Relaxed structures from a DFT study of interstitial C at the 1/2⟨111⟩ edge dislocation in W (Im-3m)

They can include metastable forms and reference structures, such as a clean host or a free molecule. Learned potentials proposed many of the starting structures, and made any amorphous part.

The defect in the dipole's cell (CW609), relaxed in PBEsol with the first 428 atoms held:
610
Lattice="39.8148 0 0 0.4843 31.2347 -2.5757 0 0 7.7272" pbc="T T T"
W 19.298 15.622 -1.289
W 0.711 15.689 -1.291
W 3.355 15.82 -1.294
W 16.659 15.759 -1.286
W 6.01 15.929 -1.294
W 14.012 15.882 -1.284
W 8.679 15.984 -1.291
W 11.351 15.967 -1.287
W 0.592 20.234 -1.29
W 3.272 20.339 -1.292
W 16.762 20.297 -1.286
W 5.967 20.417 -1.292
W 11.377 20.444 -1.288
W 14.076 20.389 -1.286
W 8.672 20.455 -1.29
W 3.152 24.807 -1.289
W 16.925 24.777 -1.291
W 5.909 24.88 -1.291
W 8.663 24.918 -1.29
W 11.415 24.911 -1.289
W 14.168 24.861 -1.289
W 40.011 29.091 -1.287
W 3.028 29.21 -1.289
W 17.08 29.177 -1.29
W 5.849 29.31 -1.29
W 14.257 29.289 -1.29
W 8.653 29.368 -1.291
W 11.45 29.361 -1.29
W 5.374 9.097 -0.057
W 7.901 9.272 -0.063
W 0.574 0.068 -0.001
W 17.627 0.074 -0.002
W 3.426 0.197 -0.001
W 14.772 0.211 -0.003
W 6.273 0.311 -0.003
W 11.928 0.324 0
W 9.102 0.365 -0.002
W 26.237 4.12 -0.001
W 29.012 4.095 0
W 31.789 4.123 0.001
W 23.455 4.192 0
W 34.573 4.195 0
W 20.657 4.295 0.002
W 37.372 4.295 -0.003
W 0.37 4.408 -0.006
W 17.84 4.415 0.005
W 3.21 4.536 -0.01
W 14.991 4.553 0.006
W 6.105 4.687 -0.01
W 12.079 4.715 -0.001
W 9.093 4.819 0
W 23.569 8.638 -0.002
W 26.292 8.576 -0.002
W 29.019 8.553 -0.001
W 31.748 8.574 0.001
W 34.474 8.634 0.002
W 20.855 8.729 0.001
W 37.193 8.722 -0.002
W 18.154 8.838 0.008
W 39.901 8.827 -0.008
W 2.76 8.949 -0.023
W 15.489 8.968 0.026
W 10.375 9.293 0.041
W 29.024 13.022 -0.001
W 31.713 13.048 0.002
W 23.664 13.137 -0.005
W 26.338 13.055 -0.004
W 34.39 13.124 0.003
W 37.052 13.234 0.002
W 21.007 13.252 -0.003
W 18.364 13.384 -0.001
W 39.701 13.363 0
W 2.523 13.502 -0.004
W 15.731 13.528 0.002
W 5.157 13.643 -0.005
W 7.801 13.742 -0.004
W 13.098 13.666 0.002
W 10.452 13.753 0
W 18.472 17.949 0.001
W 39.592 17.923 -0.003
W 2.43 18.047 -0.005
W 5.097 18.148 -0.005
W 15.82 18.071 0.002
W 7.779 18.21 -0.003
W 10.468 18.217 0
W 13.151 18.166 0.002
W 2.308 22.552 -0.002
W 5.031 22.632 -0.004
W 15.933 22.578 -0.001
W 7.758 22.681 -0.003
W 10.486 22.687 -0.001
W 13.212 22.651 0
W 2.158 26.983 0
W 16.072 27.02 -0.002
W 4.952 27.076 -0.002
W 7.733 27.134 -0.003
W 10.508 27.145 -0.002
W 13.285 27.104 -0.001
W 38.972 31.217 -0.001
W 12.895 9.13 0.063
W 7.845 6.914 1.249
W 22.458 2.027 1.288
W 36.509 2.071 1.286
W 19.623 2.152 1.289
W 39.346 2.193 1.285
W 2.385 2.325 1.284
W 16.77 2.29 1.288
W 13.895 2.44 1.286
W 5.261 2.468 1.286
W 8.141 2.579 1.282
W 11.014 2.568 1.288
W 28.098 6.325 1.287
W 30.85 6.332 1.288
W 22.591 6.436 1.289
W 25.346 6.362 1.287
W 33.605 6.383 1.288
W 19.829 6.534 1.292
W 36.365 6.465 1.286
W 17.058 6.646 1.3
W 39.13 6.564 1.281
W 2.091 6.674 1.271
W 4.908 6.789 1.259
W 14.248 6.765 1.31
W 11.331 6.902 1.325
W 25.418 10.831 1.284
W 28.12 10.79 1.286
W 30.826 10.796 1.288
W 33.528 10.847 1.29
W 22.728 10.913 1.284
W 36.219 10.936 1.29
W 20.054 11.022 1.287
W 38.894 11.047 1.287
W 17.401 11.149 1.293
W 1.731 11.175 1.279
W 4.355 11.326 1.27
W 14.775 11.3 1.302
W 6.958 11.479 1.267
W 9.565 11.543 1.288
W 12.173 11.461 1.306
W 20.178 15.576 1.285
W 38.766 15.598 1.287
W 1.592 15.734 1.284
W 17.539 15.714 1.289
W 14.896 15.844 1.292
W 4.239 15.86 1.281
W 12.24 15.945 1.29
W 6.899 15.955 1.283
W 9.57 15.986 1.287
W 1.483 20.271 1.284
W 17.653 20.261 1.288
W 4.169 20.369 1.283
W 6.868 20.435 1.285
W 12.278 20.431 1.289
W 14.973 20.361 1.29
W 9.574 20.457 1.287
W 1.309 24.746 1.289
W 17.845 24.745 1.283
W 4.072 24.835 1.286
W 15.086 24.836 1.286
W 6.828 24.898 1.285
W 9.58 24.921 1.286
W 12.332 24.899 1.287
W 1.141 29.131 1.288
W 18.025 29.135 1.285
W 3.97 29.246 1.286
W 6.786 29.336 1.285
W 12.383 29.343 1.285
W 15.196 29.255 1.286
W 9.586 29.374 1.285
W 3.644 8.994 2.544
W 6.228 9.16 2.504
W 8.746 9.3 2.54
W 18.579 0.028 2.575
W 1.525 0.112 2.575
W 4.377 0.238 2.574
W 15.724 0.166 2.573
W 7.218 0.338 2.571
W 12.874 0.291 2.574
W 10.042 0.362 2.574
W 27.163 4.106 2.575
W 29.937 4.099 2.576
W 32.716 4.143 2.576
W 24.384 4.164 2.575
W 35.505 4.226 2.575
W 21.591 4.258 2.577
W 38.308 4.331 2.572
W 1.313 4.449 2.568
W 18.781 4.373 2.579
W 15.946 4.505 2.583
W 4.167 4.583 2.566
W 7.089 4.737 2.574
W 13.058 4.661 2.581
W 10.076 4.81 2.566
W 24.476 8.614 2.573
W 27.2 8.563 2.574
W 29.928 8.555 2.576
W 32.656 8.59 2.577
W 21.758 8.696 2.575
W 35.381 8.661 2.577
W 19.052 8.8 2.581
W 38.098 8.755 2.572
W 0.982 8.865 2.564
W 16.375 8.921 2.593
W 13.754 9.07 2.625
W 11.222 9.255 2.642
W 27.232 13.038 2.573
W 29.921 13.024 2.576
W 24.554 13.105 2.571
W 32.607 13.068 2.578
W 21.891 13.211 2.572
W 35.28 13.158 2.579
W 19.244 13.339 2.574
W 37.936 13.276 2.577
W 0.766 13.408 2.574
W 16.608 13.479 2.577
W 3.401 13.55 2.571
W 13.976 13.623 2.578
W 6.037 13.683 2.571
W 11.336 13.732 2.577
W 8.685 13.758 2.573
W 19.353 17.905 2.576
W 0.66 17.966 2.572
W 16.705 18.033 2.577
W 3.317 18.084 2.57
W 14.043 18.138 2.578
W 5.99 18.174 2.571
W 8.675 18.219 2.573
W 11.364 18.205 2.576
W 0.498 22.487 2.577
W 16.838 22.548 2.574
W 3.215 22.581 2.572
W 14.12 22.63 2.576
W 5.939 22.653 2.572
W 8.667 22.688 2.573
W 11.395 22.68 2.575
W 40.102 26.911 2.577
W 3.09 27.016 2.574
W 17.005 26.986 2.572
W 5.88 27.1 2.573
W 8.658 27.144 2.573
W 11.433 27.137 2.574
W 14.212 27.08 2.574
W 20.015 31.216 2.575
W 3.022 6.712 3.841
W 5.87 6.835 3.829
W 5.223 11.382 3.842
W 7.826 11.514 3.846
W 20.57 2.109 3.864
W 37.454 2.111 3.861
W 0.48 2.236 3.86
W 17.724 2.243 3.864
W 3.342 2.372 3.86
W 14.856 2.39 3.862
W 6.223 2.512 3.862
W 11.973 2.532 3.86
W 9.099 2.584 3.859
W 26.263 6.345 3.862
W 29.015 6.322 3.863
W 31.768 6.345 3.864
W 23.51 6.408 3.863
W 34.524 6.407 3.863
W 20.75 6.499 3.866
W 37.286 6.497 3.86
W 0.238 6.599 3.854
W 17.984 6.607 3.872
W 15.193 6.724 3.884
W 8.96 6.919 3.85
W 12.319 6.864 3.899
W 26.318 10.813 3.861
W 29.022 10.786 3.862
W 31.728 10.808 3.864
W 23.624 10.882 3.859
W 34.427 10.874 3.866
W 20.943 10.983 3.861
W 37.113 10.971 3.865
W 18.283 11.105 3.866
W 39.78 11.088 3.86
W 2.609 11.222 3.852
W 15.648 11.246 3.874
W 13.041 11.413 3.883
W 10.437 11.53 3.874
W 21.058 15.53 3.86
W 37.005 15.508 3.865
W 39.646 15.643 3.862
W 18.419 15.668 3.863
W 2.473 15.778 3.858
W 15.778 15.802 3.867
W 5.124 15.897 3.857
W 13.127 15.916 3.867
W 7.788 15.974 3.86
W 10.46 15.981 3.864
W 18.542 20.222 3.863
W 2.377 20.306 3.859
W 15.868 20.331 3.865
W 5.068 20.395 3.859
W 7.77 20.447 3.861
W 13.178 20.412 3.865
W 10.476 20.453 3.863
W 2.231 24.778 3.863
W 16.005 24.808 3.861
W 4.99 24.859 3.861
W 7.746 24.911 3.861
W 10.498 24.919 3.862
W 13.25 24.882 3.862
W 18.971 29.092 3.86
W 2.086 29.171 3.863
W 16.137 29.217 3.861
W 4.91 29.28 3.861
W 13.319 29.319 3.861
W 7.72 29.356 3.861
W 10.518 29.371 3.861
W 16.676 0.12 5.149
W 5.325 0.277 5.149
W 13.822 0.253 5.149
W 8.161 0.356 5.148
W 36.438 4.259 5.149
W 39.246 4.369 5.146
W 2.259 4.491 5.142
W 5.133 4.634 5.141
W 11.078 4.768 5.137
W 25.384 8.593 5.149
W 39.001 8.79 5.146
W 1.873 8.905 5.135
W 4.513 9.043 5.108
W 7.064 9.223 5.073
W 28.128 13.027 5.149
W 25.445 13.078 5.147
W 22.777 13.173 5.147
W 20.125 13.295 5.148
W 1.645 13.455 5.149
W 4.278 13.598 5.146
W 6.918 13.717 5.147
W 38.711 17.879 5.149
W 1.544 18.008 5.147
W 4.206 18.118 5.146
W 6.884 18.195 5.147
W 17.742 22.515 5.148
W 4.122 22.608 5.147
W 6.848 22.669 5.148
W 17.939 26.949 5.147
W 6.806 27.119 5.148
W 9.583 27.148 5.149
W 15.141 27.052 5.149
W 39.438 0.025 5.15
W 2.475 0.155 5.151
W 10.984 0.347 5.151
W 25.311 4.14 5.151
W 28.088 4.098 5.151
W 30.863 4.108 5.152
W 22.524 4.224 5.152
W 33.644 4.167 5.151
W 19.72 4.334 5.154
W 16.896 4.459 5.158
W 14.028 4.606 5.156
W 8.095 4.783 5.159
W 28.11 8.556 5.15
W 30.838 8.562 5.152
W 33.565 8.611 5.153
W 22.663 8.666 5.15
W 36.287 8.69 5.151
W 19.952 8.763 5.154
W 17.263 8.878 5.163
W 14.616 9.017 5.187
W 12.057 9.2 5.225
W 9.556 9.3 5.156
W 30.817 13.033 5.152
W 33.499 13.094 5.154
W 36.167 13.195 5.154
W 38.819 13.319 5.152
W 17.486 13.431 5.151
W 14.854 13.577 5.154
W 12.218 13.703 5.154
W 9.568 13.762 5.15
W 20.233 17.86 5.15
W 17.589 17.992 5.153
W 14.932 18.106 5.154
W 9.572 18.221 5.15
W 12.259 18.189 5.153
W 1.403 22.52 5.151
W 15.027 22.606 5.151
W 9.577 22.69 5.15
W 12.304 22.668 5.151
W 1.223 26.947 5.152
W 4.022 27.047 5.15
W 12.358 27.123 5.15
W 20.968 31.17 5.151
W 38.021 31.173 5.15
W 35.567 2.032 6.438
W 21.515 2.067 6.44
W 18.675 2.197 6.44
W 38.399 2.151 6.436
W 1.431 2.28 6.436
W 15.814 2.339 6.439
W 4.301 2.42 6.437
W 12.933 2.49 6.436
W 7.182 2.55 6.436
W 10.057 2.582 6.439
W 27.181 6.332 6.438
W 29.933 6.325 6.439
W 24.428 6.383 6.439
W 32.686 6.362 6.44
W 35.444 6.435 6.438
W 21.671 6.467 6.441
W 38.208 6.53 6.435
W 1.163 6.636 6.426
W 18.907 6.569 6.446
W 3.961 6.749 6.413
W 6.849 6.882 6.393
W 27.219 10.799 6.437
W 29.924 10.788 6.439
W 32.629 10.825 6.441
W 21.835 10.947 6.436
W 24.52 10.855 6.435
W 35.324 10.903 6.442
W 38.005 11.008 6.439
W 0.849 11.131 6.433
W 19.167 11.063 6.44
W 16.523 11.196 6.447
W 3.483 11.273 6.424
W 6.089 11.435 6.417
W 8.694 11.537 6.429
W 21.938 15.485 6.435
W 37.886 15.553 6.44
W 16.128 6.685 6.456
W 13.293 6.811 6.466
W 10.273 6.922 6.451
W 13.906 11.357 6.457
W 11.304 11.501 6.455
W 27.285 19.736 -1.301
W 29.897 19.71 -1.288
W 32.502 19.82 -1.283
W 24.682 19.882 -1.301
W 22.068 20.046 -1.292
W 35.113 19.971 -1.285
W 37.748 20.109 -1.289
W 19.427 20.18 -1.289
W 25.264 24.428 -1.301
W 34.656 24.495 -1.28
W 22.457 24.559 -1.296
W 37.446 24.606 -1.284
W 0.391 24.712 -1.286
W 19.685 24.675 -1.293
W 28.546 28.642 -1.287
W 31.407 28.675 -1.301
W 25.656 28.758 -1.275
W 34.3 28.828 -1.298
W 22.778 28.907 -1.281
W 19.919 29.049 -1.289
W 37.168 28.967 -1.29
W 31.841 24.355 -1.241
W 28.13 24.28 -1.034
W 26.523 22.027 -0.058
W 26.376 17.535 -0.002
W 29.029 17.482 -0.003
W 31.678 17.529 -0.001
W 34.316 17.649 -0.002
W 23.74 17.664 -0.003
W 21.11 17.811 -0.001
W 36.951 17.787 -0.002
W 29.024 21.913 0.017
W 31.53 22.027 0.044
W 23.967 22.223 -0.025
W 34.088 22.198 0.019
W 36.729 22.337 0.005
W 21.326 22.364 -0.008
W 39.413 22.449 0.001
W 18.642 22.48 -0.003
W 30.515 26.448 -0.025
W 24.553 26.64 0.012
W 33.487 26.625 -0.003
W 21.694 26.787 0
W 36.348 26.756 0
W 18.875 26.911 -0.003
W 39.169 26.874 0.001
W 27.614 30.892 0.001
W 30.436 30.881 -0.001
W 24.773 30.992 0.005
W 33.268 30.965 -0.005
W 21.919 31.125 0.003
W 36.121 31.09 -0.005
W 27.485 26.519 0.064
W 25.278 1.924 1.289
W 28.079 1.869 1.289
W 30.874 1.885 1.287
W 33.684 1.963 1.287
W 25.468 15.326 1.284
W 28.135 15.261 1.286
W 30.808 15.271 1.288
W 33.472 15.347 1.291
W 22.818 15.44 1.284
W 36.122 15.465 1.289
W 28.151 19.699 1.28
W 30.769 19.73 1.298
W 25.546 19.821 1.275
W 33.372 19.864 1.295
W 22.942 19.994 1.281
W 35.989 20.019 1.29
W 20.31 20.137 1.287
W 38.632 20.152 1.286
W 29.672 24.321 1.286
W 26.222 24.373 1.303
W 32.781 24.408 1.281
W 23.386 24.517 1.281
W 35.597 24.532 1.292
W 20.607 24.637 1.284
W 38.365 24.643 1.291
W 26.615 28.724 1.308
W 29.5 28.654 1.291
W 32.379 28.738 1.273
W 23.737 28.857 1.298
W 35.262 28.879 1.283
W 20.87 29.002 1.289
W 38.119 29.009 1.287
W 27.357 21.98 2.519
W 24.829 22.164 2.54
W 31.536 26.531 2.547
W 27.259 17.508 2.575
W 29.912 17.486 2.576
W 24.619 17.618 2.575
W 32.559 17.563 2.575
W 35.195 17.693 2.575
W 21.987 17.762 2.574
W 37.83 17.832 2.573
W 29.843 21.927 2.58
W 32.373 22.084 2.612
W 34.961 22.247 2.587
W 22.214 22.32 2.565
W 19.54 22.444 2.572
W 37.62 22.375 2.579
W 28.534 26.44 2.578
W 25.532 26.584 2.597
W 22.646 26.741 2.578
W 34.45 26.67 2.569
W 37.293 26.798 2.577
W 19.811 26.871 2.574
W 28.554 30.875 2.579
W 31.377 30.899 2.579
W 25.723 30.953 2.584
W 34.219 31.006 2.571
W 22.871 31.079 2.58
W 37.072 31.133 2.572
W 30.963 24.297 3.788
W 26.214 1.899 3.865
W 29.01 1.866 3.865
W 31.808 1.906 3.863
W 23.4 1.99 3.865
W 34.624 1.997 3.863
W 26.356 15.297 3.86
W 29.027 15.257 3.862
W 31.698 15.29 3.865
W 23.7 15.398 3.859
W 34.357 15.384 3.866
W 29.024 19.705 3.864
W 26.42 19.785 3.854
W 31.634 19.777 3.879
W 23.815 19.94 3.857
W 34.24 19.921 3.869
W 21.191 20.092 3.86
W 36.867 20.066 3.864
W 39.519 20.193 3.861
W 27.304 24.341 3.855
W 24.337 24.476 3.857
W 33.755 24.453 3.865
W 21.531 24.598 3.857
W 36.524 24.569 3.871
W 18.764 24.711 3.86
W 39.285 24.677 3.866
W 30.452 28.648 3.869
W 27.591 28.661 3.88
W 24.7 28.806 3.877
W 33.34 28.778 3.855
W 36.217 28.923 3.859
W 21.824 28.956 3.866
W 39.067 29.051 3.864
C 29.24 23.966 4.964
W 28.142 17.489 5.149
W 30.795 17.506 5.15
W 25.497 17.574 5.148
W 22.864 17.714 5.149
W 28.204 21.969 5.124
W 25.685 22.113 5.105
W 23.094 22.274 5.133
W 20.436 22.405 5.146
W 29.492 26.269 5.149
W 32.514 26.554 5.138
W 20.754 26.83 5.149
W 32.321 30.928 5.15
W 35.17 31.047 5.146
W 33.437 17.605 5.15
W 36.072 17.741 5.15
W 30.68 22.008 5.19
W 33.222 22.154 5.177
W 35.842 22.292 5.161
W 38.515 22.413 5.154
W 26.503 26.524 5.181
W 23.595 26.693 5.154
W 35.403 26.715 5.153
W 38.232 26.837 5.153
W 26.671 30.915 5.155
W 29.494 30.866 5.153
W 23.822 31.034 5.157
W 27.146 1.881 6.442
W 29.941 1.871 6.44
W 32.744 1.931 6.439
W 24.34 1.955 6.442
W 27.246 15.275 6.437
W 29.917 15.259 6.439
W 32.585 15.316 6.441
W 24.584 15.359 6.434
W 35.24 15.423 6.442
